Relaxed structures: Fm-3m KCl(100) on Fm-3m AgCl(100)

4 cells of KCl(100) on 5 of AgCl(100), with [01-1] along [01-3]; the film is strained by −1.4% and −1.4% in the plane and +0.5% along its normal. The learned potential PET-MAD placed the film on the substrate, for up to three pairs of terminations. DFT then relaxed up to 6 Å on each side of the interface, with the rest of the substrate held and the rest of the film rigid, and the same atoms of each slab alone.

The interface (40 Ag, 64 Cl and 24 K atoms), relaxed in r2SCAN+rVV10:
128
Lattice="3.8906 7.7811 0 -7.7811 3.8906 0 0 0 51.2" pbc="T T F"
Cl 0.009 0.025 6.569
Cl -3.882 3.916 6.569
Cl 0.009 3.916 6.569
Cl -3.882 7.806 6.569
Cl 0.009 7.806 6.569
Ag -1.936 1.965 6.779
Ag -5.827 5.856 6.779
Ag -1.936 5.856 6.779
Ag 1.954 5.856 6.779
Ag -1.936 9.746 6.779
Ag -7.759 3.911 9.348
Ag -3.868 3.911 9.348
Ag 0.022 3.911 9.348
Ag -3.868 7.801 9.348
Ag 0.022 7.801 9.348
Cl -1.923 1.969 9.477
Cl -5.814 5.86 9.477
Cl -1.923 5.86 9.477
Cl 1.968 5.86 9.477
Cl -1.923 9.75 9.477
Cl 0 0 12.197
Ag -1.945 1.945 12.197
Cl -3.891 3.891 12.197
Cl 0 3.891 12.197
Ag -5.836 5.836 12.197
Ag -1.945 5.836 12.197
Ag 1.945 5.836 12.197
Cl -3.891 7.781 12.197
Cl 0 7.781 12.197
Ag -1.945 9.726 12.197
Ag 0 0 14.948
Cl -1.945 1.945 14.948
Ag -3.891 3.891 14.948
Ag 0 3.891 14.948
Cl -5.836 5.836 14.948
Cl -1.945 5.836 14.948
Cl 1.945 5.836 14.948
Ag -3.891 7.781 14.948
Ag 0 7.781 14.948
Cl -1.945 9.726 14.948
Cl 0 0 17.699
Ag -1.945 1.945 17.699
Cl -3.891 3.891 17.699
Cl 0 3.891 17.699
Ag -5.836 5.836 17.699
Ag -1.945 5.836 17.699
Ag 1.945 5.836 17.699
Cl -3.891 7.781 17.699
Cl 0 7.781 17.699
Ag -1.945 9.726 17.699
Ag 0 0 20.45
Cl -1.945 1.945 20.45
Ag -3.891 3.891 20.45
Ag 0 3.891 20.45
Cl -5.836 5.836 20.45
Cl -1.945 5.836 20.45
Cl 1.945 5.836 20.45
Ag -3.891 7.781 20.45
Ag 0 7.781 20.45
Cl -1.945 9.726 20.45
Cl -0.038 0.04 23.059
Ag -2.061 1.99 23.235
Ag 1.95 5.741 23.247
Ag -1.948 5.821 23.191
Ag -5.842 5.931 23.233
Cl 0.011 7.72 23.199
Ag -1.889 9.756 23.233
Cl -0.072 3.875 23.284
Cl -3.933 3.986 23.294
Cl -3.794 7.794 23.261
Ag 0.005 0.088 25.645
Ag 0.11 7.474 25.949
Cl -2.175 1.735 25.985
Cl 2.2 5.715 25.964
Cl -5.986 6.033 26.001
Cl -1.841 9.953 25.959
Cl -1.901 5.79 26.087
Ag -3.601 7.874 26.126
Ag -0.27 3.699 26.174
Ag -4.012 4.121 26.253
Cl -4.667 4.628 28.942
K -5.733 7.634 28.934
K 0.115 9.531 28.909
K -3.786 11.479 28.904
Cl -0.804 2.838 28.968
Cl -2.879 8.51 28.95
Cl 1.032 6.701 29.065
K -1.816 5.691 29.162
Cl -3.755 11.509 32.048
K -0.848 2.748 32.1
K -4.74 4.69 32.097
K 1.102 6.647 32.13
Cl -5.71 7.606 32.081
K -2.805 8.59 32.092
Cl 0.119 9.56 32.071
Cl -1.826 5.677 32.18
Cl -0.849 2.755 35.232
Cl -4.74 4.7 35.232
K -1.822 5.673 35.232
Cl 1.096 6.645 35.232
K -5.713 7.618 35.232
Cl -2.795 8.59 35.232
K 0.123 9.563 35.232
K -3.767 11.508 35.232
K -0.849 2.755 38.37
K -4.74 4.7 38.37
Cl -1.822 5.673 38.37
K 1.096 6.645 38.37
Cl -5.713 7.618 38.37
K -2.795 8.59 38.37
Cl 0.123 9.563 38.37
Cl -3.767 11.508 38.37
Cl -0.845 2.761 41.503
Cl -4.736 4.707 41.503
K -1.815 5.679 41.502
Cl 1.1 6.652 41.503
K -5.705 7.625 41.502
Cl -2.79 8.597 41.503
K 0.13 9.57 41.502
K -3.76 11.515 41.502
K -0.85 2.761 44.606
K -4.74 4.706 44.606
Cl -1.823 5.68 44.631
K 1.095 6.651 44.606
Cl -5.714 7.625 44.631
K -2.795 8.597 44.606
Cl 0.122 9.57 44.631
Cl -3.768 11.515 44.631

The strained slab of Fm-3m KCl(100) alone (24 Cl and 24 K atoms), relaxed in r2SCAN+rVV10:
48
Lattice="3.8906 7.7811 0 -7.7811 3.8906 0 0 0 28.8" pbc="T T F"
Cl -0.857 2.767 6.574
Cl -4.742 4.716 6.576
K -1.824 5.683 6.612
Cl 1.093 6.653 6.572
K -5.716 7.629 6.59
Cl -2.795 8.605 6.575
K 0.121 9.575 6.589
K -3.769 11.521 6.605
K -0.849 2.758 9.696
K -4.741 4.704 9.697
Cl -1.824 5.678 9.702
K 1.097 6.65 9.699
Cl -5.714 7.623 9.697
K -2.796 8.595 9.695
Cl 0.121 9.569 9.696
Cl -3.769 11.513 9.705
Cl -0.849 2.755 12.829
Cl -4.74 4.7 12.829
K -1.822 5.673 12.829
Cl 1.096 6.645 12.829
K -5.713 7.618 12.829
Cl -2.795 8.59 12.829
K 0.123 9.563 12.829
K -3.767 11.508 12.829
K -0.849 2.755 15.966
K -4.74 4.7 15.966
Cl -1.822 5.673 15.966
K 1.096 6.645 15.966
Cl -5.713 7.618 15.966
K -2.795 8.59 15.966
Cl 0.123 9.563 15.966
Cl -3.767 11.508 15.966
Cl -0.845 2.761 19.1
Cl -4.736 4.707 19.1
K -1.815 5.679 19.099
Cl 1.1 6.652 19.1
K -5.705 7.625 19.099
Cl -2.79 8.597 19.1
K 0.13 9.57 19.099
K -3.76 11.515 19.099
K -0.85 2.761 22.203
K -4.74 4.706 22.203
Cl -1.823 5.68 22.228
K 1.095 6.651 22.203
Cl -5.714 7.625 22.228
K -2.795 8.597 22.203
Cl 0.122 9.57 22.228
Cl -3.768 11.515 22.228
